Relaxed structures: I4/mcm Ta2Si(101) on R-3 CaSnO3(01-12)

4 cells of Ta2Si(101) on 3 of CaSnO3(01-12), with [010] along [01-1-1]; the film is strained by +3.8% and −2.5% in the plane and +0.0% along its normal. The learned potential PET-MAD placed the film on the substrate, for up to three pairs of terminations. DFT then relaxed up to 6 Å on each side of the interface, with the rest of the substrate held and the rest of the film rigid, and the same atoms of each slab alone.

The interface (30 Ca, 90 O, 24 Si, 30 Sn and 48 Ta atoms), relaxed in r2SCAN+rVV10:
222
Lattice="0 5.9958 0 -16.5107 0 0 0 0 44.8" pbc="T T F"
O -15.893 4.533 7.02
O -10.389 4.533 7.02
O -4.886 4.533 7.02
O -14.823 1.416 7.295
O -9.319 1.416 7.295
O -3.816 1.416 7.295
Ca -13.906 3.558 7.301
Ca -8.402 3.558 7.301
Ca -2.899 3.558 7.301
Sn -16.467 0.306 7.671
Sn -10.964 0.306 7.671
Sn -5.46 0.306 7.671
O -12.169 1.908 8.096
O -6.665 1.908 8.096
O -1.162 1.908 8.096
O -12.708 5.287 8.354
O -7.205 5.287 8.354
O -1.701 5.287 8.354
Sn -13.782 0.902 9.053
Sn -8.279 0.902 9.053
Sn -2.775 0.902 9.053
Ca -11.048 3.626 9.167
Ca -5.545 3.626 9.167
Ca -0.041 3.626 9.167
O -15.557 5.937 9.482
O -10.053 5.937 9.482
O -4.55 5.937 9.482
O -14.406 2.862 9.603
O -8.903 2.862 9.603
O -3.399 2.862 9.603
O -13.08 0.979 10.99
O -7.576 0.979 10.99
O -2.072 0.979 10.99
O -11.963 3.858 11.271
O -6.46 3.858 11.271
O -0.956 3.858 11.271
Ca -11.028 0.103 11.473
Ca -5.524 0.103 11.473
Ca -0.021 0.103 11.473
Sn -13.761 2.901 11.552
Sn -8.258 2.901 11.552
Sn -2.754 2.901 11.552
O -14.883 4.468 12.248
O -9.379 4.468 12.248
O -3.876 4.468 12.248
O -15.387 1.834 12.423
O -9.883 1.834 12.423
O -4.38 1.834 12.423
Sn -11.007 3.411 13.11
Sn -5.504 3.411 13.11
Sn 0 3.411 13.11
Ca -13.759 0.2 13.243
Ca -8.255 0.2 13.243
Ca -2.752 0.2 13.243
O -12.797 2.445 13.402
O -7.294 2.445 13.402
O -1.79 2.445 13.402
O -11.673 5.351 13.661
O -6.17 5.351 13.661
O -0.666 5.351 13.661
O -15.845 3.477 15.053
O -10.341 3.477 15.053
O -4.838 3.477 15.053
O -14.721 0.387 15.312
O -9.217 0.387 15.312
O -3.713 0.387 15.312
Ca -13.759 2.633 15.47
Ca -8.255 2.633 15.47
Ca -2.752 2.633 15.47
Sn -11.007 5.417 15.603
Sn -5.504 5.417 15.603
Sn 0 5.417 15.603
O -12.131 0.999 16.29
O -6.628 0.999 16.29
O -1.124 0.999 16.29
O -12.635 4.36 16.465
O -7.131 4.36 16.465
O -1.628 4.36 16.465
Sn -13.759 5.937 17.152
Sn -8.255 5.937 17.152
Sn -2.752 5.937 17.152
Ca -11.007 2.726 17.285
Ca -5.504 2.726 17.285
Ca 0 2.726 17.285
O -15.549 4.971 17.444
O -10.046 4.971 17.444
O -4.542 4.971 17.444
O -14.425 1.881 17.703
O -8.921 1.881 17.703
O -3.418 1.881 17.703
O -13.093 0.007 19.095
O -7.589 0.007 19.095
O -2.086 0.007 19.095
O -11.969 2.913 19.354
O -6.465 2.913 19.354
O -0.962 2.913 19.354
Ca -11.007 5.158 19.512
Ca -5.504 5.158 19.512
Ca 0 5.158 19.512
Sn -13.759 1.947 19.645
Sn -8.255 1.947 19.645
Sn -2.752 1.947 19.645
O -14.883 3.524 20.332
O -9.379 3.524 20.332
O -3.876 3.524 20.332
O -15.387 0.89 20.507
O -9.883 0.89 20.507
O -4.38 0.89 20.507
Sn -11 2.481 21.167
Sn -5.521 2.478 21.203
Sn -0.039 2.479 21.154
Ca -13.756 5.204 21.317
O -12.764 1.47 21.418
Ca -8.244 5.216 21.4
Ca -2.817 5.221 21.425
O -7.311 1.51 21.489
O -1.793 1.47 21.453
O -11.649 4.442 21.643
O -0.685 4.443 21.667
O -6.103 4.46 21.692
O -15.94 2.564 23.091
Ca -13.96 1.642 23.232
O -10.414 2.613 23.158
O -4.825 2.604 23.164
O -14.834 5.516 23.416
Ca -2.79 1.673 23.464
O -9.33 5.393 23.523
Ca -8.408 1.633 23.552
Sn -11.119 4.545 23.601
Sn -0.081 4.526 23.629
Sn -5.657 4.481 23.701
O -3.88 5.466 23.734
O -12.864 3.403 24.03
O -12.317 0.127 24.096
O -7.34 3.424 24.13
O -6.758 0.137 24.271
O -1.229 0.066 24.321
O -1.725 3.467 24.26
Ca -11.465 1.928 25.14
Sn -13.71 4.879 25.121
Ca -5.441 1.717 25.302
Ca -0.227 1.884 25.268
Sn -8.219 4.975 25.337
Sn -2.661 4.917 25.415
O -15.697 3.949 25.465
O -3.075 1.591 25.748
O -9.492 1.012 25.802
O -5.407 3.98 25.834
O -11.034 4.148 25.878
O -15.436 0.543 26.53
Ta -6.271 4.336 27.544
Ta -15.036 4.668 27.474
Ta -10.031 1.174 27.627
Ta -2.593 1.607 27.564
Si -12.757 0.542 27.804
Ta -11.246 4.382 27.816
Si -8.76 3.41 27.93
Si -0.74 3.379 27.937
Si -4.876 0.433 27.978
Ta -15.536 1.351 28.308
Ta -3.132 4.444 28.267
Ta -7.239 1.316 28.441
Ta -12.96 2.551 29.384
Ta -4.732 2.512 29.528
Ta -0.681 5.475 29.526
Ta -8.91 5.433 29.567
Si -11.369 0.406 29.8
Si -15.491 3.469 29.796
Si -3.129 0.448 29.879
Si -7.232 3.444 29.89
Ta -13.847 5.502 30.059
Ta -9.736 2.47 30.268
Ta -1.456 2.478 30.278
Ta -5.584 5.46 30.284
Ta -15.478 1.405 31.468
Ta -7.266 1.385 31.495
Ta -11.382 4.386 31.463
Ta -3.116 4.385 31.508
Si -13.845 3.451 31.743
Si -9.741 0.407 31.831
Si -1.452 0.412 31.827
Si -5.589 3.39 31.833
Ta -12.207 1.412 32.079
Ta -16.304 4.395 32.117
Ta -3.922 1.385 32.167
Ta -8.047 4.376 32.172
Ta -9.735 2.492 33.42
Ta -1.479 2.492 33.42
Ta -13.862 5.49 33.42
Ta -5.607 5.49 33.42
Si -16.348 0.439 33.771
Si -8.092 0.439 33.771
Si -12.22 3.437 33.771
Si -3.965 3.437 33.771
Ta -14.722 2.491 34.118
Ta -6.467 2.491 34.118
Ta -10.595 5.489 34.118
Ta -2.339 5.489 34.118
Ta -12.234 1.383 35.374
Ta -3.979 1.383 35.374
Ta -16.362 4.38 35.374
Ta -8.107 4.38 35.374
Si -14.685 0.442 35.69
Si -6.43 0.442 35.69
Si -10.558 3.44 35.69
Si -2.302 3.44 35.69
Ta -8.965 1.374 36.053
Ta -0.71 1.374 36.053
Ta -13.093 4.372 36.053
Ta -4.838 4.372 36.053
Ta -14.794 2.522 37.196
Ta -6.539 2.522 37.196
Ta -10.667 5.52 37.196
Ta -2.411 5.52 37.196
Si -13.221 0.404 37.831
Si -4.966 0.404 37.831
Ta -11.62 2.418 37.75
Ta -3.365 2.418 37.75
Si -9.094 3.402 37.831
Si -0.838 3.402 37.831
Ta -15.748 5.416 37.75
Ta -7.492 5.416 37.75

The strained slab of I4/mcm Ta2Si(101) alone (24 Si and 48 Ta atoms), relaxed in r2SCAN+rVV10:
72
Lattice="0 5.9958 0 -16.5107 0 0 0 0 24" pbc="T T F"
Si -12.972 0.455 6.909
Si -4.716 0.455 6.909
Si -8.844 3.453 6.909
Si -0.589 3.453 6.909
Ta -10.466 1.469 7.009
Ta -2.211 1.469 7.009
Ta -14.594 4.467 7.009
Ta -6.339 4.467 7.009
Ta -15.493 1.353 7.538
Ta -7.237 1.353 7.538
Ta -11.365 4.351 7.538
Ta -3.11 4.351 7.538
Ta -13.02 2.478 8.682
Ta -4.765 2.478 8.682
Ta -8.892 5.476 8.682
Ta -0.637 5.476 8.682
Si -11.417 0.414 9.077
Si -3.161 0.414 9.077
Si -15.544 3.411 9.077
Si -7.289 3.411 9.077
Ta -9.757 2.482 9.379
Ta -1.502 2.482 9.379
Ta -13.885 5.48 9.379
Ta -5.629 5.48 9.379
Ta -15.531 1.378 10.698
Ta -7.276 1.378 10.698
Ta -11.404 4.376 10.698
Ta -3.148 4.376 10.698
Si -9.759 0.423 10.998
Si -1.504 0.423 10.998
Si -13.887 3.421 10.998
Si -5.631 3.421 10.998
Ta -12.232 1.397 11.351
Ta -3.976 1.397 11.351
Ta -16.359 4.395 11.351
Ta -8.104 4.395 11.351
Ta -9.789 2.5 12.622
Ta -1.533 2.5 12.622
Ta -13.916 5.498 12.622
Ta -5.661 5.498 12.622
Si -16.402 0.447 12.974
Si -8.146 0.447 12.974
Si -12.274 3.444 12.974
Si -4.019 3.444 12.974
Ta -14.777 2.499 13.32
Ta -6.521 2.499 13.32
Ta -10.649 5.497 13.32
Ta -2.394 5.497 13.32
Ta -12.288 1.39 14.577
Ta -4.033 1.39 14.577
Ta -16.416 4.388 14.577
Ta -8.161 4.388 14.577
Si -14.74 0.449 14.892
Si -6.484 0.449 14.892
Si -10.612 3.447 14.892
Si -2.357 3.447 14.892
Ta -9.02 1.381 15.256
Ta -0.764 1.381 15.256
Ta -13.147 4.379 15.256
Ta -4.892 4.379 15.256
Ta -14.849 2.529 16.399
Ta -6.593 2.529 16.399
Ta -10.721 5.527 16.399
Ta -2.466 5.527 16.399
Si -13.275 0.411 17.034
Si -5.02 0.411 17.034
Ta -11.674 2.426 16.953
Ta -3.419 2.426 16.953
Si -9.148 3.409 17.034
Si -0.892 3.409 17.034
Ta -15.802 5.424 16.953
Ta -7.546 5.424 16.953
